Relaxed crystal structures

Sn2SbSe (R-3m), relaxed in r2SCAN:
{"group": "R-3m", "cell": {"a": 4.292, "c": 20.908}, "sites": [["Sb", "3a", 0, 0, 0], ["Se", "3b", 0, 0, 0.5], ["Sn", "6c", 0, 0, 0.2495]]}

Sn2SbSe (P4/mmm), relaxed in r2SCAN:
{"group": "P4/mmm", "cell": {"a": 4.271, "c": 6.138}, "sites": [["Sb", "1a", 0, 0, 0], ["Se", "1d", 0.5, 0.5, 0.5], ["Sn", "1c", 0.5, 0.5, 0], ["Sn", "1b", 0, 0, 0.5]]}

LiAg2Sb (Fm-3m), relaxed in r2SCAN:
{"group": "Fm-3m", "cell": {"a": 6.726}, "sites": [["Sb", "4a", 0, 0, 0], ["Li", "4b", 0.5, 0.5, 0.5], ["Ag", "8c", 0.25, 0.25, 0.25]]}

LiAg2Sb (I4/mmm), relaxed in r2SCAN:
{"group": "I4/mmm", "cell": {"a": 4.34, "c": 8.005}, "sites": [["Li", "2a", 0, 0, 0], ["Ag", "4d", 0, 0.5, 0.25], ["Sb", "2b", 0, 0, 0.5]]}

LiAg2Sb (I4/mmm), relaxed in PBEsol:
{"group": "I4/mmm", "cell": {"a": 4.246, "c": 8.017}, "sites": [["Li", "2a", 0, 0, 0], ["Ag", "4d", 0, 0.5, 0.25], ["Sb", "2b", 0, 0, 0.5]]}

Au2SnSb (P-6m2), relaxed in r2SCAN:
{"group": "P-6m2", "cell": {"a": 4.405, "c": 5.588}, "sites": [["Au", "2g", 0, 0, 0.2488], ["Sn", "1c", "1/3", "2/3", 0], ["Sb", "1f", "2/3", "1/3", 0.5]]}

MgAg2Sb (I4/mmm), relaxed in r2SCAN:
{"group": "I4/mmm", "cell": {"a": 4.234, "c": 8.926}, "sites": [["Mg", "2a", 0, 0, 0], ["Ag", "4d", 0, 0.5, 0.25], ["Sb", "2b", 0, 0, 0.5]]}

Ag2AuSb (I4/mmm), relaxed in r2SCAN:
{"group": "I4/mmm", "cell": {"a": 4.193, "c": 8.833}, "sites": [["Au", "2a", 0, 0, 0], ["Ag", "4d", 0, 0.5, 0.25], ["Sb", "2b", 0, 0, 0.5]]}

LiCu2Sb (I4/mmm), relaxed in r2SCAN:
{"group": "I4/mmm", "cell": {"a": 4.312, "c": 6.46}, "sites": [["Li", "2a", 0, 0, 0], ["Cu", "4d", 0, 0.5, 0.25], ["Sb", "2b", 0, 0, 0.5]]}

LiAg2Sb (Pmmn), relaxed in r2SCAN:
{"group": "Pmmn", "origin": 2, "cell": {"a": 4.872, "b": 5.957, "c": 5.17}, "sites": [["Li", "2a", 0.25, 0.25, 0.1511], ["Ag", "4e", 0.25, 0.0035, 0.6575], ["Sb", "2b", 0.25, 0.75, 0.1784]]}

LiAu2Sb (Pmmn), relaxed in r2SCAN:
{"group": "Pmmn", "origin": 2, "cell": {"a": 4.899, "b": 5.89, "c": 5.108}, "sites": [["Li", "2a", 0.25, 0.25, 0.1939], ["Au", "4e", 0.25, 0.0024, 0.6782], ["Sb", "2b", 0.25, 0.75, 0.1841]]}

Mg2PdSb (F-43m), relaxed in r2SCAN:
{"group": "F-43m", "cell": {"a": 6.796}, "sites": [["Sb", "4a", 0, 0, 0], ["Mg", "4b", 0.5, 0.5, 0.5], ["Pd", "4c", 0.25, 0.25, 0.25], ["Mg", "4d", 0.75, 0.75, 0.75]]}

Mg2PdSb (Fm-3m), relaxed in r2SCAN:
{"group": "Fm-3m", "cell": {"a": 6.766}, "sites": [["Sb", "4a", 0, 0, 0], ["Pd", "4b", 0.5, 0.5, 0.5], ["Mg", "8c", 0.25, 0.25, 0.25]]}

Tl2BiSb (Fm-3m), relaxed in r2SCAN:
{"group": "Fm-3m", "cell": {"a": 7.825}, "sites": [["Sb", "4a", 0, 0, 0], ["Bi", "4b", 0.5, 0.5, 0.5], ["Tl", "8c", 0.25, 0.25, 0.25]]}

LiAg2Sb (P63/mmc), relaxed in r2SCAN:
{"group": "P6_3/mmc", "cell": {"a": 4.69, "c": 8.308}, "sites": [["Li", "2a", 0, 0, 0], ["Sb", "2c", "1/3", "2/3", 0.25], ["Ag", "4f", "1/3", "2/3", 0.5867]]}

LiAg2Sb (Cmcm), relaxed in r2SCAN:
{"group": "Cmcm", "cell": {"a": 5.973, "b": 10.437, "c": 4.759}, "sites": [["Sb", "4c", 0, 0.3315, 0.25], ["Li", "4c", 0, 0.8365, 0.25], ["Ag", "8g", 0.2405, 0.0822, 0.25]]}

Au2SnSb (Pmmn), relaxed in r2SCAN:
{"group": "Pmmn", "origin": 2, "cell": {"a": 4.385, "b": 5.581, "c": 7.643}, "sites": [["Au", "4e", 0.25, 0.001, 0.2466], ["Sb", "2a", 0.25, 0.25, 0.586], ["Sn", "2b", 0.25, 0.75, 0.9181]]}

Au2SnSb (P63/mmc), relaxed in r2SCAN:
{"group": "P6_3/mmc", "cell": {"a": 4.163, "c": 12.376}, "sites": [["Sb", "2a", 0, 0, 0], ["Sn", "2d", "1/3", "2/3", 0.75], ["Au", "4f", "1/3", "2/3", 0.128]]}

Au2SnSb (P4/mmm), relaxed in r2SCAN:
{"group": "P4/mmm", "cell": {"a": 4.025, "c": 5.704}, "sites": [["Sb", "1a", 0, 0, 0], ["Sn", "1d", 0.5, 0.5, 0.5], ["Au", "1c", 0.5, 0.5, 0], ["Au", "1b", 0, 0, 0.5]]}

Au2SnSb (Pmn21), relaxed in r2SCAN:
{"group": "Pmn2_1", "cell": {"a": 4.758, "b": 8.336, "c": 4.817}, "sites": [["Au", "2a", 0, 0.1887, 0], ["Au", "2a", 0, 0.6897, 0.2346], ["Sn", "2a", 0, 0.8884, 0.7663], ["Sb", "2a", 0, 0.3786, 0.4716]]}
